Relaxed crystal structures

Dy2CuGe4O12 (P-1), relaxed in r2SCAN+rVV10:
{"group": "P-1", "cell": {"a": 4.89, "b": 7.16, "c": 7.846, "alpha": 66.87, "beta": 87.52, "gamma": 77.74}, "sites": [["Dy", "2i", 0.0498, 0.7675, 0.4543], ["Cu", "1a", 0, 0, 0], ["Ge", "2i", 0.4202, 0.3819, 0.7945], ["Ge", "2i", 0.4612, 0.165, 0.2217], ["O", "2i", 0.2271, 0.4212, 0.5995], ["O", "2i", 0.2282, 0.0648, 0.3887], ["O", "2i", 0.2504, 0.0122, 0.7982], ["O", "2i", 0.2475, 0.7688, 0.1905], ["O", "2i", 0.2619, 0.3021, 0.0093], ["O", "2i", 0.4048, 0.6565, 0.7173]]}

Ga2GeO5 (P21/c), relaxed in r2SCAN+rVV10:
{"group": "P2_1/n", "cell": {"a": 5.832, "b": 8.086, "c": 8.24, "beta": 90.09}, "sites": [["Ga", "4e", 0.2441, 0.0002, 0.0023], ["Ga", "4e", 0.0028, 0.131, 0.3607], ["Ge", "4e", 0.0077, 0.2456, 0.7515], ["O", "4e", -0.0011, 0.0747, 0.1371], ["O", "4e", 0.0331, 0.0998, 0.5978], ["O", "4e", 0.0031, 0.4314, 0.6394], ["O", "4e", 0.2446, 0.232, 0.8822], ["O", "4e", 0.7564, 0.2234, 0.8657]]}
